Relaxed structures from a DFT study of Sb on N's site in AlN (P63mc)

They can include metastable forms and reference structures, such as a clean host or a free molecule. Learned potentials proposed many of the starting structures, and made any amorphous part.

A periodic cell (Al150N149Sb, charge +2, net moment 2 μB), relaxed in HSE06:
300
Lattice="15.5237 0 0 -7.7618 13.4439 0 0 0 14.9044" pbc="T T T"
Al -0.006 1.788 0
Al 9.318 1.788 0
Al 12.418 1.793 -0.001
Al -1.559 4.477 0.001
Al 10.871 4.477 0.001
Al -4.654 9.859 0
Al -1.558 9.859 0
Al 3.103 12.556 0.001
Al 6.209 12.556 0.001
Al 4.656 6.247 1.596
N 4.656 4.392 1.764
N 3.059 7.198 1.801
N 6.254 7.198 1.799
N 0 1.794 1.898
N 3.1 1.772 1.888
N 6.211 1.772 1.888
N 9.312 1.794 1.898
N 12.417 1.794 1.896
N -1.552 4.48 1.899
N 1.562 4.484 1.9
N 7.749 4.484 1.9
N 10.863 4.48 1.899
N -3.106 7.171 1.894
N -0.006 7.171 1.898
N 9.318 7.171 1.898
N -4.657 9.856 1.898
N -1.555 9.856 1.899
N 1.544 9.866 1.893
N 4.656 9.855 1.902
N 7.767 9.866 1.892
N -6.207 12.543 1.89
N -3.106 12.538 1.896
N -0.005 12.543 1.89
N 3.104 12.551 1.899
N 6.207 12.55 1.899
Al 1.543 0.885 2.475
Al 4.656 0.881 2.476
Al 7.768 0.885 2.475
Al 10.868 0.901 2.483
Al 13.967 0.901 2.483
Al -0.002 3.583 2.485
Al 3.1 3.555 2.465
Al 6.21 3.556 2.464
Al 9.313 3.584 2.485
Al 12.417 3.583 2.483
Al -1.562 6.27 2.475
Al 1.541 6.275 2.466
Al 7.771 6.276 2.466
Al 10.873 6.27 2.475
Al -3.106 8.961 2.48
Al -0.006 8.967 2.479
Al 3.094 8.982 2.473
Al 6.218 8.982 2.473
Al 9.317 8.967 2.479
Al -4.659 11.648 2.48
Al -1.553 11.648 2.48
Al 1.548 11.664 2.475
Al 4.656 11.661 2.487
Al 7.763 11.664 2.475
Sb 4.657 6.27 4.153
N 1.525 0.87 4.373
N 4.656 0.878 4.386
N 7.785 0.872 4.373
N 10.869 0.908 4.38
N 13.966 0.908 4.38
N 3.053 3.474 4.377
N 6.255 3.478 4.377
N 0.002 3.592 4.385
N 9.308 3.592 4.385
N 12.417 3.586 4.38
N -1.575 6.266 4.374
N 1.508 6.29 4.385
N 7.803 6.291 4.385
N 10.885 6.266 4.374
N -3.106 8.959 4.381
N -0.004 8.967 4.389
N 9.316 8.968 4.389
N 3.044 9.079 4.382
N 6.27 9.084 4.382
N -4.66 11.647 4.381
N -1.552 11.647 4.381
N 1.541 11.696 4.372
N 4.655 11.669 4.386
N 7.771 11.697 4.372
Al 3.062 1.702 4.973
Al 6.248 1.704 4.972
Al -0.008 1.793 4.965
Al 9.318 1.794 4.966
Al 12.417 1.798 4.968
Al -1.559 4.475 4.967
Al 1.553 4.468 4.984
Al 7.757 4.47 4.984
Al 10.869 4.475 4.967
Al -3.107 7.171 4.97
Al -0.077 7.175 4.971
Al 9.387 7.176 4.971
Al -4.647 9.862 4.971
Al -1.565 9.862 4.971
Al 4.657 9.893 4.986
Al 1.496 9.954 4.974
Al 7.816 9.955 4.974
Al -6.206 12.549 4.971
Al -3.106 12.528 4.97
Al -0.006 12.549 4.971
Al 3.103 12.568 4.967
Al 6.208 12.568 4.967
Al 4.652 4.032 5.108
Al 2.722 7.454 5.158
Al 6.584 7.456 5.156
N 0.001 1.793 6.864
N 3.102 1.783 6.871
N 6.209 1.783 6.871
N 9.31 1.793 6.864
N 12.417 1.795 6.866
N 4.655 4.435 6.928
N -1.553 4.483 6.864
N 1.558 4.484 6.882
N 7.753 4.485 6.882
N 10.865 4.483 6.864
N -3.106 7.171 6.865
N 0 7.17 6.868
N 3.069 7.201 6.947
N 6.243 7.202 6.948
N 9.312 7.17 6.868
N -4.657 9.857 6.866
N -1.555 9.857 6.866
N 1.549 9.865 6.873
N 4.656 9.863 6.887
N 7.763 9.865 6.873
N -6.208 12.545 6.868
N -3.106 12.54 6.865
N -0.004 12.545 6.867
N 3.101 12.552 6.865
N 6.211 12.552 6.865
Al 1.542 0.888 7.461
Al 4.656 0.882 7.46
Al 7.769 0.889 7.461
Al 10.866 0.902 7.453
Al 13.969 0.902 7.453
Al -0.01 3.58 7.454
Al 3.077 3.559 7.507
Al 6.234 3.559 7.506
Al 9.321 3.58 7.454
Al 12.417 3.585 7.453
Al -1.562 6.27 7.459
Al 1.519 6.257 7.512
Al 4.656 6.27 7.46
Al 7.792 6.258 7.511
Al 10.874 6.27 7.459
Al -3.106 8.962 7.457
Al -0.008 8.967 7.462
Al 3.102 9.012 7.523
Al 6.21 9.012 7.523
Al 9.32 8.968 7.462
Al -4.657 11.648 7.457
Al -1.555 11.648 7.457
Al 1.549 11.666 7.463
Al 4.656 11.672 7.457
Al 7.762 11.666 7.463
N 10.866 0.898 9.349
N 13.969 0.898 9.349
N -0.005 3.583 9.348
N 9.317 3.583 9.348
N 12.418 3.586 9.349
N 1.547 0.894 9.352
N 4.656 0.89 9.351
N 7.764 0.894 9.352
N 3.099 3.579 9.388
N 6.212 3.58 9.388
N -1.555 6.273 9.351
N 1.547 6.272 9.39
N 4.656 6.272 9.362
N 7.765 6.272 9.39
N 10.866 6.273 9.351
N -3.106 8.961 9.351
N -0.002 8.963 9.353
N 3.103 8.971 9.398
N 6.208 8.971 9.398
N 9.314 8.963 9.353
N -4.659 11.649 9.351
N -1.553 11.649 9.351
N 1.552 11.654 9.354
N 4.656 11.659 9.351
N 7.759 11.654 9.354
Al -0.005 1.79 9.939
Al 3.102 1.773 9.944
Al 6.21 1.773 9.944
Al 9.317 1.791 9.939
Al 12.418 1.794 9.937
Al -1.557 4.479 9.939
Al 10.869 4.48 9.939
Al -3.106 7.171 9.94
Al -0.016 7.176 9.949
Al 9.328 7.176 9.948
Al -4.654 9.859 9.94
Al -1.558 9.859 9.94
Al -6.209 12.546 9.94
Al -3.106 12.54 9.939
Al -0.003 12.546 9.94
Al 3.103 12.555 9.941
Al 6.209 12.555 9.941
Al 1.535 4.471 9.952
Al 4.656 4.478 9.96
Al 7.776 4.471 9.951
Al 3.104 7.17 9.963
Al 6.208 7.17 9.963
Al 1.536 9.87 9.951
Al 4.656 9.883 9.961
Al 7.776 9.87 9.951
N -0.003 1.791 11.834
N 3.103 1.776 11.831
N 6.209 1.776 11.831
N 9.314 1.791 11.834
N 12.418 1.793 11.833
N -1.556 4.481 11.835
N 1.538 4.474 11.835
N 7.773 4.474 11.835
N 10.867 4.481 11.835
N -3.106 7.17 11.834
N -0.012 7.175 11.836
N 9.324 7.175 11.836
N -4.656 9.858 11.835
N -1.556 9.858 11.835
N 1.54 9.865 11.838
N 4.656 9.874 11.843
N 7.772 9.865 11.838
N -6.209 12.545 11.834
N -3.106 12.541 11.833
N -0.003 12.545 11.834
N 3.103 12.55 11.836
N 6.209 12.55 11.836
N 4.656 4.484 11.878
N 3.109 7.166 11.881
N 6.202 7.166 11.881
Al 1.545 0.888 12.419
Al 4.656 0.884 12.419
Al 7.767 0.888 12.419
Al 10.867 0.898 12.422
Al 13.968 0.898 12.422
Al -0.014 3.577 12.425
Al 3.078 3.561 12.393
Al 6.233 3.561 12.393
Al 9.325 3.577 12.425
Al 12.418 3.583 12.421
Al -1.561 6.271 12.422
Al 1.523 6.262 12.4
Al 7.788 6.262 12.4
Al 10.873 6.271 12.422
Al -3.106 8.962 12.421
Al -0.01 8.966 12.424
Al 3.098 8.991 12.402
Al 6.214 8.991 12.401
Al 9.321 8.966 12.424
Al -4.658 11.649 12.42
Al -1.554 11.649 12.42
Al 1.549 11.659 12.422
Al 4.656 11.668 12.428
Al 7.762 11.659 12.422
Al 4.656 6.27 12.45
N 1.541 0.887 14.314
N 4.656 0.89 14.315
N 7.771 0.887 14.314
N 10.867 0.898 14.318
N 13.968 0.898 14.318
N 3.066 3.549 14.28
N 6.246 3.549 14.28
N -0.009 3.58 14.322
N 9.32 3.58 14.321
N 12.417 3.583 14.318
N -1.562 6.269 14.319
N 1.513 6.258 14.292
N 7.799 6.258 14.291
N 10.873 6.269 14.319
N -3.106 8.961 14.319
N -0.003 8.961 14.321
N 3.096 9.003 14.293
N 6.215 9.003 14.292
N 9.314 8.961 14.321
N -4.659 11.648 14.317
N -1.554 11.648 14.317
N 1.551 11.66 14.317
N 4.656 11.661 14.324
N 7.76 11.66 14.317
N 4.656 6.267 14.459
Al 4.656 4.33 14.779
Al 2.991 7.235 14.794
Al 6.321 7.235 14.793
Al 3.091 1.761 14.896
Al 6.22 1.761 14.896
Al 1.538 4.469 14.896
Al 7.774 4.469 14.896
Al -3.106 7.171 14.902
Al -0.028 7.171 14.902
Al 9.339 7.171 14.901
Al 1.535 9.881 14.9
Al 4.656 9.878 14.9
Al 7.777 9.881 14.9
Al -6.209 12.544 14.9
Al -3.106 12.539 14.902
Al -0.003 12.544 14.9

A periodic cell (Al150N149Sb, charge +1, net moment 1 μB), relaxed in HSE06:
300
Lattice="15.5237 0 0 -7.7618 13.4439 0 0 0 14.9044" pbc="T T T"
Al -0.005 1.79 -0.001
Al 9.318 1.79 -0.001
Al -1.558 4.479 -0.001
Al 10.87 4.479 -0.001
Al 3.104 12.553 -0.001
Al 6.209 12.553 -0.001
Al 4.657 6.274 1.662
N 4.656 4.407 1.776
N 3.04 7.207 1.777
N 6.273 7.208 1.777
N -0.001 1.794 1.896
N 3.101 1.779 1.886
N 6.211 1.779 1.886
N 9.314 1.794 1.896
N 12.418 1.793 1.894
N -1.552 4.481 1.896
N 1.56 4.487 1.898
N 7.752 4.487 1.897
N 10.865 4.481 1.896
N -3.106 7.174 1.887
N -0.014 7.175 1.887
N 9.327 7.175 1.886
N 4.656 9.849 1.898
N -4.655 9.861 1.894
N -1.557 9.861 1.894
N 1.541 9.868 1.887
N 7.771 9.868 1.886
N -6.207 12.546 1.887
N -3.106 12.544 1.894
N -0.004 12.546 1.887
N 3.105 12.548 1.896
N 6.207 12.548 1.896
Al 1.546 0.889 2.475
Al 4.656 0.889 2.477
Al 7.767 0.889 2.475
Al 10.868 0.898 2.482
Al 13.968 0.898 2.482
Al -0.001 3.585 2.486
Al 3.102 3.567 2.476
Al 6.21 3.567 2.476
Al 9.313 3.585 2.486
Al 12.418 3.583 2.482
Al -1.563 6.273 2.475
Al 1.535 6.281 2.476
Al 7.778 6.282 2.476
Al 10.875 6.273 2.475
Al -3.106 8.963 2.478
Al -0.008 8.967 2.477
Al 3.089 8.973 2.476
Al 6.223 8.973 2.476
Al 9.32 8.967 2.477
Al -4.658 11.652 2.478
Al -1.553 11.652 2.478
Al 1.548 11.66 2.476
Al 4.656 11.652 2.486
Al 7.765 11.66 2.475
Sb 4.656 6.274 4.219
N 1.524 0.866 4.372
N 4.656 0.877 4.386
N 7.788 0.866 4.372
N 10.871 0.9 4.378
N 13.965 0.9 4.378
N 3.046 3.463 4.38
N 6.266 3.463 4.38
N -0.004 3.584 4.384
N 9.316 3.584 4.384
N 12.418 3.579 4.378
N -1.593 6.266 4.372
N 1.417 6.286 4.381
N 7.896 6.286 4.38
N 10.906 6.266 4.372
N -3.106 8.963 4.379
N -0.018 8.973 4.386
N 9.33 8.973 4.386
N 3.027 9.074 4.381
N 6.286 9.074 4.38
N -4.658 11.652 4.379
N -1.554 11.652 4.379
N 1.539 11.691 4.372
N 4.656 11.655 4.384
N 7.774 11.691 4.372
Al 3.061 1.704 4.973
Al 6.251 1.704 4.973
Al -0.008 1.79 4.963
Al 9.32 1.79 4.963
Al 12.418 1.793 4.965
Al -1.56 4.477 4.963
Al 1.549 4.48 4.973
Al 7.763 4.48 4.973
Al 10.872 4.477 4.963
Al -3.106 7.174 4.97
Al -0.099 7.178 4.973
Al 9.411 7.178 4.973
Al -4.644 9.867 4.969
Al -1.567 9.867 4.969
Al 1.496 9.94 4.973
Al 4.656 9.862 4.974
Al 7.817 9.94 4.973
Al -6.207 12.546 4.97
Al -3.106 12.532 4.969
Al -0.004 12.546 4.97
Al 3.105 12.556 4.963
Al 6.208 12.556 4.963
Al 4.656 4.05 5.095
Al 2.731 7.386 5.096
Al 6.582 7.386 5.096
N -0.001 1.79 6.862
N 3.1 1.778 6.873
N 6.213 1.778 6.873
N 9.313 1.79 6.862
N 12.418 1.793 6.863
N 4.656 4.423 6.933
N -1.555 4.483 6.862
N 1.554 4.484 6.878
N 7.758 4.483 6.878
N 10.868 4.483 6.862
N -3.106 7.174 6.867
N -0.016 7.174 6.873
N 3.052 7.2 6.934
N 6.26 7.2 6.934
N 9.328 7.174 6.873
N -4.654 9.862 6.866
N -1.558 9.862 6.866
N 1.541 9.87 6.873
N 4.656 9.856 6.878
N 7.771 9.87 6.873
N -6.207 12.546 6.867
N -3.106 12.543 6.866
N -0.004 12.546 6.867
N 3.101 12.549 6.863
N 6.211 12.549 6.862
Al 10.868 0.898 7.449
Al 13.968 0.898 7.449
Al -0.009 3.581 7.447
Al 9.321 3.581 7.447
Al 12.418 3.583 7.449
Al 4.656 6.274 7.427
Al 4.656 11.661 7.447
Al 1.542 0.889 7.459
Al 4.656 0.885 7.458
Al 7.77 0.889 7.459
Al 3.077 3.561 7.497
Al 6.235 3.561 7.497
Al -1.565 6.27 7.459
Al 1.516 6.263 7.498
Al 7.795 6.263 7.497
Al 10.877 6.27 7.459
Al -3.106 8.964 7.456
Al -0.011 8.969 7.458
Al 3.096 8.999 7.498
Al 6.216 8.998 7.497
Al 9.323 8.969 7.458
Al -4.657 11.651 7.456
Al -1.555 11.651 7.456
Al 1.549 11.664 7.459
Al 7.763 11.664 7.459
N 10.867 0.897 9.346
N 13.969 0.897 9.346
N -0.007 3.582 9.344
N 9.319 3.582 9.344
N 12.418 3.584 9.346
N 4.656 6.274 9.342
N 4.656 11.659 9.344
N 1.547 0.895 9.351
N 4.656 0.892 9.351
N 7.765 0.895 9.351
N 3.097 3.579 9.382
N 6.215 3.579 9.382
N -1.557 6.272 9.352
N 1.543 6.271 9.383
N 7.769 6.271 9.382
N 10.869 6.272 9.351
N -3.106 8.963 9.351
N -0.005 8.965 9.351
N 3.102 8.972 9.383
N 6.21 8.972 9.383
N 9.317 8.965 9.351
N -4.658 11.652 9.351
N -1.553 11.652 9.351
N 1.552 11.656 9.352
N 7.761 11.656 9.351
Al -0.005 1.791 9.936
Al 3.102 1.777 9.941
Al 6.211 1.777 9.941
Al 9.318 1.791 9.936
Al 12.418 1.793 9.934
Al -1.557 4.479 9.936
Al 1.535 4.472 9.944
Al 4.656 4.483 9.943
Al 7.777 4.472 9.943
Al 10.869 4.479 9.936
Al -3.106 7.172 9.938
Al -0.016 7.176 9.941
Al 3.105 7.17 9.944
Al 6.207 7.17 9.943
Al 9.328 7.176 9.941
Al -4.654 9.861 9.938
Al -1.557 9.861 9.938
Al 1.539 9.869 9.941
Al 4.656 9.878 9.944
Al 7.773 9.869 9.941
Al -6.209 12.547 9.938
Al -3.106 12.544 9.938
Al -0.002 12.547 9.938
Al 3.104 12.553 9.936
Al 6.208 12.553 9.936
N -0.003 1.792 11.832
N 3.103 1.779 11.829
N 6.209 1.779 11.829
N 9.315 1.792 11.832
N 12.418 1.793 11.831
N -1.555 4.481 11.832
N 1.538 4.474 11.828
N 7.774 4.474 11.828
N 10.868 4.481 11.832
N -3.106 7.172 11.832
N -0.013 7.177 11.829
N 9.325 7.177 11.829
N -4.655 9.861 11.832
N -1.556 9.861 11.832
N 1.54 9.866 11.829
N 4.656 9.874 11.829
N 7.772 9.866 11.829
N -6.209 12.547 11.832
N -3.106 12.545 11.832
N -0.003 12.547 11.832
N 3.104 12.55 11.832
N 6.209 12.55 11.832
N 4.656 4.488 11.864
N 3.109 7.167 11.864
N 6.203 7.167 11.864
Al 1.546 0.892 12.417
Al 4.656 0.888 12.417
Al 7.766 0.892 12.417
Al 10.867 0.898 12.419
Al 13.969 0.898 12.419
Al -0.011 3.579 12.423
Al 3.083 3.568 12.391
Al 6.23 3.568 12.391
Al 9.324 3.579 12.423
Al 12.418 3.583 12.419
Al -1.56 6.272 12.418
Al 1.526 6.265 12.391
Al 4.656 6.274 12.444
Al 7.786 6.265 12.391
Al 10.872 6.272 12.417
Al -3.106 8.964 12.418
Al -0.008 8.967 12.418
Al 3.099 8.99 12.391
Al 6.213 8.99 12.391
Al 9.32 8.967 12.418
Al -4.657 11.651 12.418
Al -1.554 11.651 12.418
Al 1.55 11.659 12.418
Al 4.656 11.664 12.423
Al 7.762 11.659 12.417
N 1.543 0.891 14.312
N 4.656 0.894 14.313
N 7.769 0.891 14.312
N 10.868 0.898 14.316
N 13.969 0.898 14.316
N -0.007 3.582 14.319
N 3.072 3.558 14.278
N 6.241 3.558 14.278
N 9.32 3.582 14.319
N 12.418 3.583 14.316
N -1.562 6.27 14.312
N 1.512 6.26 14.279
N 7.801 6.26 14.278
N 10.875 6.27 14.312
N -3.106 8.963 14.314
N -0.003 8.964 14.313
N 3.096 9.004 14.279
N 6.216 9.004 14.279
N 9.316 8.964 14.313
N -4.658 11.651 14.314
N -1.554 11.651 14.314
N 1.551 11.661 14.312
N 4.656 11.659 14.319
N 7.762 11.661 14.312
N 4.656 6.274 14.447
Al 4.656 4.355 14.794
Al 2.995 7.233 14.794
Al 6.318 7.233 14.794
Al 3.094 1.771 14.896
Al 6.219 1.771 14.896
Al 12.418 1.793 14.903
Al 1.541 4.475 14.896
Al 7.772 4.475 14.896
Al -3.106 7.172 14.898
Al -0.025 7.172 14.896
Al 9.337 7.172 14.896
Al -4.655 9.861 14.901
Al -1.557 9.861 14.901
Al 1.538 9.879 14.896
Al 4.656 9.871 14.896
Al 7.775 9.879 14.896
Al -6.209 12.547 14.898
Al -3.106 12.544 14.901
Al -0.002 12.547 14.898

A periodic cell (Al150N149Sb), relaxed in HSE06:
300
Lattice="15.5237 0 0 -7.7618 13.4439 0 0 0 14.9044" pbc="T T T"
Al -0.003 1.791 0.003
Al 9.316 1.791 0.003
Al 12.418 1.792 0.002
Al -1.555 4.48 0.003
Al 10.868 4.48 0.003
Al -4.657 9.859 0
Al -1.554 9.859 0
Al -3.105 12.546 0
Al 3.104 12.55 0.003
Al 6.209 12.55 0.003
N 4.656 4.386 1.733
N 3.022 7.217 1.733
N 6.291 7.217 1.733
N -0.001 1.794 1.9
N 3.1 1.779 1.888
N 6.213 1.779 1.888
N 9.314 1.794 1.9
N 12.418 1.792 1.897
N -1.552 4.479 1.9
N 1.564 4.488 1.897
N 7.749 4.488 1.897
N 10.864 4.479 1.9
Al 4.656 6.274 1.852
N -3.105 7.173 1.891
N -0.014 7.173 1.888
N 9.327 7.173 1.888
N 4.656 9.845 1.897
N -4.655 9.86 1.896
N -1.556 9.86 1.896
N 1.543 9.868 1.888
N 7.77 9.868 1.888
N -6.207 12.546 1.891
N -3.105 12.544 1.896
N -0.003 12.546 1.891
N 3.106 12.547 1.9
N 6.207 12.547 1.9
Al 1.549 0.891 2.477
Al 4.656 0.892 2.478
Al 7.764 0.891 2.477
Al 10.867 0.897 2.485
Al 13.969 0.897 2.485
Al 0.007 3.589 2.488
Al 3.12 3.579 2.474
Al 6.193 3.579 2.474
Al 9.306 3.589 2.488
Al 12.418 3.583 2.485
Al -1.559 6.273 2.477
Al 1.554 6.29 2.474
Al 7.759 6.29 2.474
Al 10.872 6.273 2.477
Al -3.105 8.962 2.48
Al -0.004 8.964 2.478
Al 3.091 8.952 2.474
Al 6.222 8.952 2.474
Al 9.317 8.964 2.478
Al 4.656 11.642 2.488
Al -4.658 11.651 2.48
Al -1.553 11.651 2.48
Al 1.549 11.656 2.477
Al 7.764 11.656 2.477
Sb 4.656 6.274 4.259
N 1.526 0.866 4.374
N 4.656 0.873 4.387
N 7.787 0.866 4.374
N 10.871 0.899 4.381
N 13.966 0.899 4.381
N 3.054 3.464 4.384
N 6.259 3.464 4.384
N 0 3.585 4.387
N 9.312 3.585 4.387
N 12.418 3.579 4.381
N -1.592 6.266 4.374
N 1.422 6.291 4.384
N 7.891 6.291 4.384
N 10.905 6.266 4.374
N -3.105 8.963 4.381
N -0.02 8.974 4.387
N 9.333 8.974 4.387
N 3.024 9.066 4.384
N 6.289 9.066 4.384
N 4.656 11.65 4.387
N -4.657 11.651 4.381
N -1.554 11.651 4.381
N 1.538 11.688 4.374
N 7.774 11.688 4.374
Al 3.066 1.71 4.973
Al 6.247 1.71 4.973
Al -0.005 1.791 4.963
Al 9.318 1.791 4.963
Al 12.418 1.792 4.967
Al -1.556 4.478 4.963
Al 1.562 4.487 4.972
Al 7.751 4.487 4.972
Al 10.869 4.478 4.963
Al -3.105 7.173 4.97
Al -0.091 7.178 4.973
Al 9.404 7.178 4.973
Al 4.656 9.846 4.972
Al -4.645 9.866 4.97
Al -1.566 9.866 4.97
Al 1.5 9.933 4.973
Al 7.813 9.933 4.973
Al -6.207 12.546 4.971
Al -3.105 12.532 4.97
Al -0.003 12.546 4.97
Al 3.105 12.552 4.963
Al 6.207 12.552 4.963
Al 4.657 4.081 5.126
Al 2.757 7.37 5.126
Al 6.556 7.37 5.126
N -0.001 1.789 6.864
N 3.097 1.771 6.875
N 6.216 1.771 6.875
N 9.314 1.789 6.864
N 12.418 1.792 6.866
N -1.556 4.482 6.864
N 1.555 4.483 6.881
N 7.758 4.483 6.881
N 10.869 4.482 6.864
N -3.105 7.174 6.868
N -0.023 7.174 6.875
N 9.336 7.174 6.875
N -4.652 9.862 6.868
N -1.559 9.862 6.868
N 1.537 9.876 6.875
N 4.656 9.855 6.881
N 7.776 9.876 6.875
N -6.206 12.545 6.868
N -3.105 12.541 6.868
N -0.005 12.545 6.868
N 3.102 12.549 6.864
N 6.211 12.549 6.864
N 4.656 4.39 6.976
N 3.025 7.215 6.977
N 6.288 7.215 6.977
Al -0.007 3.581 7.446
Al 9.32 3.581 7.446
Al 4.656 6.273 7.373
Al 4.656 11.659 7.446
Al 1.542 0.887 7.46
Al 4.656 0.885 7.458
Al 7.771 0.887 7.46
Al 10.868 0.897 7.451
Al 13.969 0.897 7.451
Al 3.075 3.553 7.506
Al 6.238 3.553 7.506
Al 12.418 3.583 7.451
Al -1.566 6.27 7.46
Al 1.51 6.264 7.506
Al 7.803 6.264 7.506
Al 10.879 6.27 7.46
Al -3.105 8.964 7.457
Al -0.01 8.968 7.459
Al 3.091 9.003 7.506
Al 6.222 9.003 7.506
Al 9.323 8.968 7.458
Al -4.657 11.65 7.457
Al -1.554 11.65 7.457
Al 1.548 11.664 7.46
Al 7.765 11.664 7.46
N 10.867 0.897 9.348
N 13.969 0.897 9.348
N -0.011 3.579 9.344
N 9.324 3.579 9.344
N 12.418 3.583 9.348
N 4.656 6.273 9.319
N 4.656 11.663 9.344
N 1.546 0.892 9.353
N 4.656 0.89 9.352
N 7.767 0.892 9.353
N 3.088 3.572 9.388
N 6.225 3.572 9.388
N -1.56 6.27 9.353
N 1.532 6.266 9.388
N 7.78 6.266 9.388
N 10.872 6.27 9.353
N -3.105 8.962 9.353
N -0.006 8.965 9.352
N 3.101 8.983 9.388
N 6.212 8.983 9.388
N 9.318 8.965 9.352
N -4.658 11.651 9.353
N -1.553 11.651 9.353
N 1.551 11.658 9.353
N 7.762 11.658 9.353
Al -0.005 1.79 9.938
Al 3.101 1.775 9.944
Al 6.212 1.775 9.944
Al 9.318 1.79 9.938
Al 12.418 1.792 9.936
Al -1.557 4.478 9.938
Al 1.532 4.47 9.945
Al 4.656 4.485 9.92
Al 7.78 4.47 9.945
Al 10.87 4.478 9.938
Al -3.105 7.17 9.942
Al -0.017 7.176 9.944
Al 3.107 7.168 9.92
Al 6.205 7.168 9.92
Al 9.33 7.176 9.944
Al -4.654 9.86 9.94
Al -1.556 9.86 9.94
Al 1.538 9.87 9.944
Al 4.656 9.881 9.945
Al 7.774 9.87 9.944
Al -6.21 12.547 9.942
Al -3.105 12.543 9.94
Al -0.001 12.547 9.942
Al 3.105 12.552 9.938
Al 6.208 12.552 9.938
N -0.003 1.791 11.835
N 3.103 1.775 11.83
N 6.21 1.775 11.83
N 9.316 1.791 11.835
N 12.418 1.792 11.834
N -1.556 4.48 11.835
N 1.535 4.471 11.825
N 4.656 4.482 11.837
N 7.778 4.471 11.825
N 10.868 4.48 11.835
N -3.105 7.171 11.835
N -0.016 7.178 11.83
N 3.105 7.169 11.837
N 6.207 7.169 11.837
N 9.329 7.178 11.83
N -4.654 9.861 11.835
N -1.557 9.861 11.835
N 1.537 9.868 11.83
N 4.656 9.878 11.825
N 7.776 9.868 11.83
N -6.209 12.547 11.835
N -3.105 12.543 11.835
N -0.002 12.547 11.835
N 3.104 12.55 11.835
N 6.209 12.55 11.835
Al 1.548 0.892 12.422
Al 4.656 0.889 12.421
Al 7.765 0.892 12.422
Al 10.867 0.897 12.424
Al 13.97 0.897 12.424
Al -0.009 3.58 12.427
Al 3.087 3.571 12.383
Al 6.226 3.571 12.383
Al 9.322 3.58 12.427
Al 12.418 3.583 12.424
Al -1.558 6.272 12.422
Al 1.531 6.266 12.383
Al 4.656 6.273 12.418
Al 7.781 6.266 12.383
Al 10.871 6.272 12.422
Al -3.105 8.963 12.422
Al -0.007 8.966 12.421
Al 3.101 8.984 12.383
Al 6.212 8.984 12.383
Al 9.32 8.966 12.421
Al -4.657 11.651 12.422
Al -1.554 11.651 12.422
Al 1.551 11.656 12.422
Al 4.656 11.66 12.427
Al 7.762 11.656 12.422
N 1.545 0.891 14.316
N 4.656 0.894 14.315
N 7.768 0.891 14.316
N 10.867 0.897 14.32
N 13.969 0.897 14.32
N -0.006 3.581 14.322
N 3.073 3.561 14.265
N 6.24 3.561 14.265
N 9.319 3.581 14.322
N 12.418 3.583 14.32
N -1.56 6.27 14.316
N 1.515 6.259 14.265
N 7.797 6.259 14.265
N 10.873 6.27 14.316
N -3.105 8.963 14.317
N -0.003 8.963 14.315
N 3.099 9.001 14.265
N 6.214 9.001 14.265
N 9.316 8.963 14.315
N -4.657 11.651 14.317
N -1.554 11.651 14.317
N 1.551 11.659 14.316
N 4.656 11.658 14.322
N 7.762 11.659 14.316
N 4.656 6.273 14.367
Al 4.656 4.391 14.784
Al 3.026 7.215 14.784
Al 6.286 7.215 14.784
Al 3.098 1.783 14.898
Al 6.215 1.783 14.898
Al 1.55 4.48 14.893
Al 7.763 4.48 14.893
Al -3.105 7.171 14.902
Al -0.012 7.169 14.897
Al 9.325 7.169 14.897
Al 1.547 9.869 14.897
Al 4.656 9.86 14.893
Al 7.766 9.869 14.898
Al -6.209 12.547 14.902
Al -0.002 12.547 14.902
